Relaxed structures: amorphous Zr50Te50 oxide

A learned potential made each cell by melting and quenching, and DFT then relaxed it at 0 K.

A cell of the glass, with its volume free (O68Te17Zr17), relaxed in r2SCAN+rVV10:
102
Lattice="11.5102 0 0 0 11.5102 0 0 0 11.5102" pbc="T T T"
O 5.366 8.992 0.062
O 3.684 6.832 0.18
O 5.788 11.413 0.235
Zr 6.163 1.842 0.535
O 0.913 6.836 0.602
Zr 5.678 7.037 0.732
O 9.545 5.043 0.846
O 9.736 8.165 0.936
Te 2.655 2.174 0.997
Zr 3.904 10.342 1.014
Te 9.481 0.425 1.279
O 8.134 1.695 1.29
O 6.514 5.064 1.542
Te 2.486 6.986 1.617
O 2.664 8.891 1.643
O 3.759 4.259 1.661
Zr 10.741 6.442 1.672
O 8.349 10.542 1.746
O 3.384 0.542 1.932
O 6.999 7.893 2.219
O 5.726 2.552 2.342
O 0.124 4.849 2.736
O 4.798 6.721 2.684
Zr 8.762 8.799 2.744
Te 5.222 4.349 2.799
O 5.161 9.94 2.763
O 0.536 7.641 3.278
O 9.65 7.01 3.398
O 10.434 9.806 3.489
Te 10.487 3.293 3.809
Te 0.758 9.604 3.801
Te 1.942 4.545 3.934
Zr 6.042 7.687 4.047
O 0.863 2.904 4.117
Te 4.498 10.72 4.312
O 6.725 5.956 4.621
O 7.754 8.766 4.617
O 0.471 11.495 4.748
O 10.188 4.819 4.873
O 6.089 11.377 4.979
O 3.185 3.631 5.119
Zr 10.934 6.918 5.052
O 4.482 8.93 5.051
O 1.198 5.718 5.18
O 10.029 2.234 5.328
O 0.863 8.8 5.524
Te 1.826 0.903 5.716
Te 7.962 4.802 5.707
O 8.939 6.407 6.209
O 10.159 8.607 6.358
O 6.155 7.794 6.572
O 0.94 2.181 6.72
Zr 8.224 8.648 6.658
O 6.966 2.295 6.763
Te 4.495 3.423 6.818
O 4.328 1.537 6.878
Zr 6.221 0.475 7.011
O 1.75 11.089 7.068
O 11.427 6.325 7.209
Zr 10.527 2.23 7.342
O 9.119 3.943 7.279
O 6.84 5.06 7.259
Te 4.571 8.583 7.282
O 7.749 10.501 7.295
O 4.817 10.423 7.36
O 10.357 0.156 7.481
Te 1.769 6.648 7.603
Zr 0.066 9.852 7.557
O 2.943 3.864 7.904
O 1.335 8.347 8.222
Zr 9.765 5.766 8.305
O 4.45 6.028 8.336
O 8.267 7.451 8.458
Zr 7.426 3.051 8.612
O 5.293 3.448 8.711
O 9.165 1.955 8.923
O 11.044 4.117 8.914
Zr 6.479 6.388 8.87
O 6.894 0.812 8.976
O 5.564 8.346 8.987
O 9.963 9.526 8.953
Zr 8.909 11.382 9.005
O 0.37 1.736 9.226
O 1.934 5.864 9.309
O 8.123 4.948 9.433
Te 3.65 4.754 9.546
O 0.762 10.568 9.482
Te 2.071 0.325 9.653
O 10.294 6.689 9.978
Te 5.849 10.201 10.129
O 7.701 9.859 10.201
Te 11.448 3.084 10.446
Zr 9.196 8.241 10.425
O 5.724 5.619 10.601
O 3.287 10.599 10.638
O 7.079 3.091 10.797
O 1.695 3.563 10.946
O 9.618 0.113 10.962
O 7.558 7.046 11.064
O 4.138 2.17 11.376
Zr 7.82 4.933 11.449
O 1.533 0.917 11.473

A cell of the glass, with its volume free (O68Te17Zr17), relaxed in r2SCAN+rVV10:
102
Lattice="11.476 0 0 0 11.476 0 0 0 11.476" pbc="T T T"
O 4.628 1.446 0.093
Zr 2.761 2.399 0.054
Te 6.168 3.269 0.24
Te 3.125 9.326 0.631
O 7.197 1.735 0.685
O 11.339 8.372 0.777
O 9.982 2.465 0.947
Te 8.424 5.729 0.891
O 6.823 6.902 0.908
Zr 9.064 0.669 0.951
O 1.857 0.895 1.04
Zr 5.787 0.028 1.133
O 10.349 10.599 1.108
Zr 0.808 6.662 1.419
O 2.685 7.669 1.392
O 10.777 5.084 1.516
O 7.581 10.708 1.515
O 4.323 10.239 1.792
O 3.408 3.168 1.851
Te 11.279 3.309 1.984
O 7.958 4.594 2.23
O 4.902 5.442 2.305
O 1.851 9.965 2.308
Te 5.597 7.141 2.367
O 1.857 5.266 2.498
Zr 11.221 9.507 2.622
Te 2.013 0.329 2.896
O 5.734 0.788 3.063
O 0.182 0.208 3.179
O 8.967 0.646 3.202
O 0.116 7.499 3.193
O 9.308 9.219 3.293
Te 3.162 4.247 3.367
O 7.075 7.056 3.548
O 10.384 3.099 3.633
Te 8.021 10.491 3.701
O 1.797 2.991 4.023
Te 4.982 0.795 4.763
O 4.855 2.665 4.8
O 7.913 2.891 4.777
Te 8.936 4.539 4.792
O 0.255 9.421 4.845
O 0.126 5.247 5.105
Zr 9.521 1.523 5.169
Zr 0.126 7.215 5.236
O 2.23 11.304 5.21
O 8.997 10.971 5.387
O 5.08 7.019 5.602
Zr 7.045 7.277 5.578
O 11.437 1.498 5.68
Zr 0.721 3.468 5.736
O 2.085 7.08 5.66
O 7.069 9.271 5.715
O 6.562 0.8 5.791
O 7.317 5.086 5.806
O 9.459 7.061 5.951
O 9.952 3.551 6.103
Te 0.732 10.741 6.129
Zr 6.207 3.258 6.329
O 2.591 4.301 6.347
Zr 3.545 6.263 6.642
Zr 7.729 10.639 7.118
O 4.981 4.645 7.253
O 11.467 7.94 7.298
O 1.928 9.634 7.306
Te 4.231 9.581 7.345
O 9.098 0.886 7.365
O 4.785 2.087 7.565
O 7.651 3.084 7.67
O 7.331 7.102 7.653
O 1.293 2.874 7.836
Zr 9.46 7.54 7.981
Zr 3.376 3.448 8.125
O 3.816 7.898 8.052
O 8.962 9.458 8.099
O 6.036 9.472 8.197
O 6.882 0.507 8.532
O 2.756 5.577 8.585
O 3.835 10.797 8.709
Te 7.096 5.58 8.839
Te 0.978 8.551 8.845
Te 8.399 1.846 8.884
O 10.272 2.84 8.901
Te 0.353 1.873 9.176
O 8.866 6.04 9.323
Zr 5.01 0.879 9.428
O 3.118 1.847 9.535
O 0.253 10.171 9.48
O 10.755 7.86 9.64
O 6.049 2.781 9.914
O 6.001 6.718 9.851
Zr 6.322 8.796 10.167
Te 3.228 6.008 10.375
O 9.335 0.067 10.506
O 3.677 4.164 10.491
O 0.927 2.867 10.665
O 8.217 8.791 10.681
O 5.809 10.786 10.697
Zr 10.074 9.599 10.762
O 1.488 5.9 11.037
O 7.631 4.475 11.065
O 4.695 8.444 11.38

A cell of the glass, with its volume free (O68Te17Zr17), relaxed in r2SCAN+rVV10:
102
Lattice="11.3591 0 0 0 11.3591 0 0 0 11.3591" pbc="T T T"
Te 10.469 7.036 0.05
O 1.964 7.829 0.303
O 5.26 1.454 0.42
O 10.129 1.802 0.417
O 10.322 5.006 0.435
Te 5.747 3.25 0.769
O 7.595 2.58 0.922
O 6.027 6.174 0.922
O 8.498 11.184 0.917
O 0.992 3.369 1.119
Zr 6.2 10.972 1.062
O 2.038 10.198 1.339
O 3.867 3.444 1.417
Te 8.512 5.031 1.577
O 2.744 5.595 1.69
O 9.273 6.866 1.668
Te 3.086 7.456 1.831
O 6.893 9.256 1.785
Te 2.972 0.362 1.999
O 4.454 10.581 2.017
Zr 9.084 9.345 2.065
Zr 8.757 1.575 2.156
O 9.61 3.551 2.406
O 10.914 9.064 2.635
O 6.777 0.904 2.7
O 5.854 3.496 2.762
Te 0.426 3.958 2.825
O 1.766 7.691 3.135
Zr 4.043 4.607 3.207
O 7.859 5.334 3.337
O 9.486 11.189 3.351
O 1.806 0.052 3.546
O 2.226 3.8 3.628
Te 6.285 8.288 3.574
O 4.226 6.413 3.711
O 0.274 2.316 3.796
O 8.186 8.576 3.793
O 4.051 1.152 3.852
Zr 1.076 9.454 3.883
Zr 6.113 2.046 4.278
O 8.408 1.879 4.372
O 5.672 9.858 4.375
Zr 2.277 1.921 4.75
Te 8.668 4.4 4.986
Te 9.536 0.5 5.145
O 4.257 3.31 5.119
O 2.95 9.218 5.091
O 6.915 3.788 5.359
O 9.087 6.25 5.4
O 6.557 7.451 5.455
O 0.059 9.588 5.602
Zr 4.266 10.82 5.695
O 5.912 0.816 5.859
O 8.278 10.793 5.97
O 2.624 0.533 6.102
Te 8.298 7.82 6.105
O 2 3.275 6.397
Te 3.572 7.687 6.381
O 4.742 9.123 6.838
Te 3.719 3.849 6.947
O 9.103 4.252 6.976
Te 0.255 5.275 7.092
O 8.503 1.685 7.354
O 10.972 7.012 7.376
O 2.117 8.242 7.446
Zr 6.991 0.212 7.525
Zr 0.162 9.027 7.595
O 2.024 5.634 7.749
O 4.098 2.263 7.805
O 7.843 7.155 7.824
O 4.884 11.181 8.001
Te 7.963 3.305 8.215
O 4.268 7.196 8.276
O 9.733 9.396 8.399
O 7.1 9.821 8.514
O 11.11 4.376 8.617
O 0.971 10.656 8.653
Te 1.477 1.195 8.776
Zr 5.052 9.249 8.959
O 6.659 1.535 9.088
O 11.005 1.476 9.388
Zr 2.369 7.029 9.444
Zr 8.377 8.386 9.389
Zr 4.74 1.259 9.648
O 0.682 8.258 9.606
O 9.007 3.239 9.751
O 3.275 9.023 9.838
O 9.266 6.588 10.033
O 2.677 0.44 10.112
O 1.57 2.819 10.068
O 4.257 3.242 10.21
O 6.261 7.925 10.159
Zr 11.007 3.55 10.438
O 1.339 5.466 10.434
Te 5.818 6.089 10.455
O 5.433 10.689 10.541
Te 9.759 0.368 10.58
O 3.909 6.018 10.603
Zr 1.601 9.791 10.705
Zr 2.701 4.178 11.206
O 11.169 10.735 11.231
O 9.254 8.768 11.348

A cell of the glass, with its volume free (O68Te17Zr17), relaxed in r2SCAN+rVV10:
102
Lattice="11.5456 0 0 0 11.5456 0 0 0 11.5456" pbc="T T T"
O 7.429 0.873 0.134
O 9.617 10.231 0.507
Zr 11.358 3.9 0.564
O 2.342 1.137 0.885
Zr 6.299 2.441 0.89
O 11.134 1.843 0.99
O 6.185 6.092 1.049
O 11.445 8.302 1.104
O 2.512 7.302 1.166
Te 0.694 0.327 1.288
Zr 9.165 8.229 1.314
O 4.351 3.182 1.418
O 7.792 3.706 1.55
O 1.78 3.86 1.467
O 8.905 6.202 1.471
O 2.204 10.045 1.542
Te 3.406 4.804 1.883
Te 3.829 10.815 2.064
O 10.662 4.255 2.424
Te 1.256 7.972 2.422
Te 6.045 7.074 2.646
O 7.509 8.26 2.579
O 5.983 1.477 2.698
O 0.852 6.21 2.906
Zr 8.757 4.788 3.143
O 10.095 8.756 3.193
O 4.484 9.582 3.321
O 3.156 0.209 3.575
Zr 0.831 4.334 3.727
O 2.887 4.296 3.685
O 6.905 5.732 3.665
O 0.294 2.305 4.026
Te 4.828 2.138 4.071
O 9.623 6.226 4.24
Te 10.13 1.592 4.251
O 9.181 3.229 4.424
O 6.047 3.424 4.677
Te 9.696 8.019 4.855
Zr 3.995 10.573 5.229
O 5.193 0.818 5.373
O 4.964 6.736 5.356
O 11.51 7.64 5.371
O 0.577 4.75 5.6
O 3.036 8.853 5.675
O 10.299 1.057 6.003
Zr 5.841 4.985 6.008
O 5.591 9.732 6.064
O 10.855 9.88 6.19
O 7.713 5.53 6.352
O 3.842 4.008 6.482
O 2.566 6.545 6.676
Te 4.065 7.644 6.759
Te 9.429 4.942 6.915
O 8.808 3.156 7.11
Te 0.325 8.558 7.116
O 8.461 9.853 7.131
O 3.212 11.307 7.084
O 7.869 0.788 7.24
Zr 1.693 4.826 7.197
O 1.968 2.791 7.482
O 6.128 3.152 7.54
Zr 6.715 10.544 7.464
Te 3.943 2.48 7.619
Zr 9.935 11.244 7.6
O 5.246 5.751 7.838
O 0.595 0.343 7.868
O 10.82 7.145 7.858
O 11.334 4.115 8.197
Te 7.645 2.305 8.332
O 9.056 5.418 8.686
O 10.922 9.672 8.714
Te 2.2 11.012 8.653
Zr 0.383 2.202 8.78
O 5.87 0.444 8.86
O 10.058 1.422 8.945
O 1.454 5.807 9.007
O 6.292 9.23 9.043
O 3.924 3.484 9.255
O 2.444 1.214 9.424
Zr 10.932 5.869 9.576
Te 7.797 8.138 9.635
O 8.609 10.844 9.595
Zr 5.115 5.341 9.754
O 6.98 6.396 10.05
O 4.104 6.984 9.987
O 3.77 10.506 9.965
O 1.312 8.302 10.111
Te 5.417 11.174 10.498
O 1.032 2.979 10.556
Zr 11.271 9.216 10.65
Zr 2.3 6.668 10.717
O 9.923 7.563 10.669
O 6.384 3.902 10.88
O 9.759 4.423 10.949
Te 9.177 0.312 11.062
Zr 2.988 2.635 11.101
O 0.418 11.172 11.078
O 4.815 1.377 11.176
O 3.388 4.786 11.24
O 0.466 5.678 11.332
O 7.589 8.561 11.442
Zr 7.903 5.164 11.538

A cell of the glass, with its volume free (O68Te17Zr17), relaxed in r2SCAN+rVV10:
102
Lattice="11.4624 0 0 0 11.4624 0 0 0 11.4624" pbc="T T T"
Te 1.416 1.204 0.001
O 7.625 3.998 0.013
Te 3.853 5.936 0.006
O 3.318 0.602 0.186
Te 9.723 4.585 0.192
O 9.68 0.648 0.251
O 2.553 2.908 0.328
O 4.942 4.378 0.447
O 0.796 8.277 0.382
Te 4.447 2.301 0.51
O 9.966 9.126 0.596
O 3.391 9.185 0.716
Zr 8.388 7.619 1.117
O 1.28 11.166 1.193
O 0.402 2.275 1.328
O 2.507 5.605 1.285
O 6.548 6.925 1.516
O 7.595 9.726 1.497
O 5.296 0.172 1.625
O 11.165 5.081 1.574
O 8.675 5.456 1.601
Zr 6.64 4.769 1.904
Zr 1.46 4.016 2.045
Zr 3.49 10.735 2.037
Zr 10.1 1.252 2.128
Zr 11.226 9.003 2.304
O 9.387 3.14 2.547
O 9.928 7.462 2.524
O 6.407 2.967 2.659
O 8.199 0.835 2.839
O 10.447 10.748 2.848
Te 4.854 7.338 2.898
Zr 6.661 10.922 2.89
O 2.88 3.104 3.09
O 5.034 5.469 3.095
O 1.911 9.312 3.139
O 4.861 9.747 3.293
Zr 9.971 5.189 3.362
O 3.076 0.518 3.647
O 7.783 4.982 3.71
O 0.411 4.233 3.846
Zr 7.847 2.635 4.005
O 6.466 7.589 4.024
O 10.975 1.405 4.053
O 3.722 7.447 4.5
O 10.817 9.012 4.496
O 6.226 0.94 4.649
Te 3.604 2.057 4.564
O 7.433 9.931 4.661
Te 2.577 9.18 4.912
O 10.365 6.376 5.025
Zr 10.678 11.065 5.019
O 9.518 3.793 5.056
Zr 11.311 2.934 5.37
O 1.926 2.33 5.526
O 1.443 7.761 5.492
O 8.654 1.117 5.612
Te 6.285 8.719 5.551
O 1.205 10.603 5.573
O 6.821 3.553 5.654
Te 7.448 5.288 5.783
O 5.599 6.011 6.037
Te 11.038 7.79 6.022
Te 3.883 5.193 6.115
Te 7.045 0.4 6.296
O 3.789 0.844 6.399
O 11.261 1.077 6.543
O 7.598 7.926 6.604
O 9.882 10.355 6.857
Zr 1.821 0.737 7.036
O 0.502 6.169 7.156
O 4.313 3.787 7.296
O 11.357 3.517 7.374
O 3.298 6.377 7.426
O 6.453 1.706 7.496
O 7.429 5.432 7.848
Te 10.464 5.068 7.935
Zr 4.468 1.901 8.197
Te 10.36 0.037 8.28
O 0.71 11.098 8.499
O 2.509 1.763 8.558
O 9.512 7.36 8.553
O 6.087 8.93 8.597
Zr 7.523 7.437 8.748
O 4.583 11.235 8.679
Zr 1.815 6.381 8.842
O 0.748 8.13 9.192
O 9.073 4.2 9.46
Te 7.141 4.277 9.546
O 0.083 5.31 9.502
O 9.917 10.11 9.617
Te 5.455 10.149 9.883
O 2.957 5.12 10.046
O 6.715 6.052 10.102
O 3.029 7.682 10.061
O 7.037 11.149 10.114
O 4.952 2.277 10.18
Zr 10.452 8.119 10.162
O 8.083 8.419 10.573
Te 2.086 9.167 10.786
O 9.654 6.458 11.155
Zr 8.592 10.533 11.291

A cell of the glass, with its volume free (O68Te17Zr17), relaxed in r2SCAN+rVV10:
102
Lattice="11.26 0 0 0 11.26 0 0 0 11.26" pbc="T T T"
O 1.194 8.287 0.138
Te 10.267 3.621 0.166
Zr 7.517 8.704 0.257
Te 3.91 5.454 0.52
Te 1.572 0.973 0.702
O 6.276 2.987 0.717
O 10.959 5.289 0.725
O 9.659 8.392 0.788
Te 7.336 1.356 0.919
O 8.508 4.446 0.889
Zr 3.043 8.753 0.909
O 3.004 10.886 1
O 5.712 0.545 1.313
O 10.967 10.632 1.296
Zr 9.219 6.401 1.492
O 8.176 10.531 1.583
O 10.381 2.621 1.748
O 5.054 8.95 1.676
O 3.159 4.199 1.782
O 5.732 5.648 1.786
O 3.466 6.802 1.829
O 7.498 7.608 1.963
Zr 6.879 4.089 2.309
Te 9.742 10.026 2.588
O 7.821 2.111 2.677
Te 3.857 2.597 2.806
Zr 5.509 7.423 2.777
O 2.133 9.06 2.881
O 8.253 5.364 3.141
O 10.544 6.864 3.061
Te 0.851 5.8 3.223
O 5.3 3.597 3.524
O 9.962 0.384 3.618
O 2.069 2.872 3.567
Zr 9.879 2.667 3.79
O 11.106 4.348 3.827
Te 3.064 9.925 4.23
O 1.659 0.145 4.324
O 4.2 7.949 4.405
O 6.743 7.295 4.514
Te 6.764 0.591 4.737
O 3.96 1.724 4.651
O 7.943 10.394 4.782
O 1.541 6.415 4.886
Zr 8.441 6.001 5.056
Te 2.082 1.784 5.239
O 9.046 3.985 5.239
O 8.24 1.669 5.295
O 10.964 1.878 5.272
O 10.542 9.364 5.522
Zr 9.88 0.105 5.799
O 2.353 9.162 5.828
O 10.207 6.467 6.041
Zr 3.152 7.082 5.965
Te 6.406 8.541 6.059
O 3.728 5.189 6.193
O 7.1 5.155 6.259
O 8.183 7.766 6.35
O 6.144 0.278 6.478
O 3.185 0.465 6.578
O 6.147 2.88 6.912
O 5.238 7.256 6.867
Zr 8.161 3.361 6.953
Te 10.008 8.273 6.978
Te 0.204 4.649 7.059
Zr 5.313 4.791 7.287
O 8.975 10.073 7.316
O 0.15 0.207 7.391
O 9.141 1.508 7.575
Zr 4.898 1.447 7.733
O 4.367 9.766 7.784
O 9.886 4.102 7.873
Te 2.609 10.435 7.879
O 1.214 3.301 8.09
O 2.889 7.472 8.085
O 6.691 8.882 8.152
O 4.077 3.303 8.362
O 0.52 5.935 8.368
Te 10.67 1.315 8.739
O 7.405 4.477 8.753
Te 7.714 10.441 8.828
O 3.264 0.639 9.017
O 5.262 5.901 8.987
Zr 4.777 8.046 9.042
O 0.345 8.646 9.085
O 5.739 1.178 9.458
Zr 2.473 3.216 9.644
Zr 1.581 7.103 9.64
O 9.723 0.071 9.799
O 8.739 9.153 9.831
Te 6.849 5.516 10.266
O 3.873 9.528 10.305
O 0.984 0.007 10.431
O 2.299 5.04 10.45
O 6.484 10.22 10.544
O 3.452 7.222 10.641
O 6.124 7.504 10.57
O 8.414 6.615 10.705
Zr 10.802 9.556 10.675
Zr 4.605 0.097 10.788
O 0.805 2.722 10.933
O 3.164 1.874 11.15
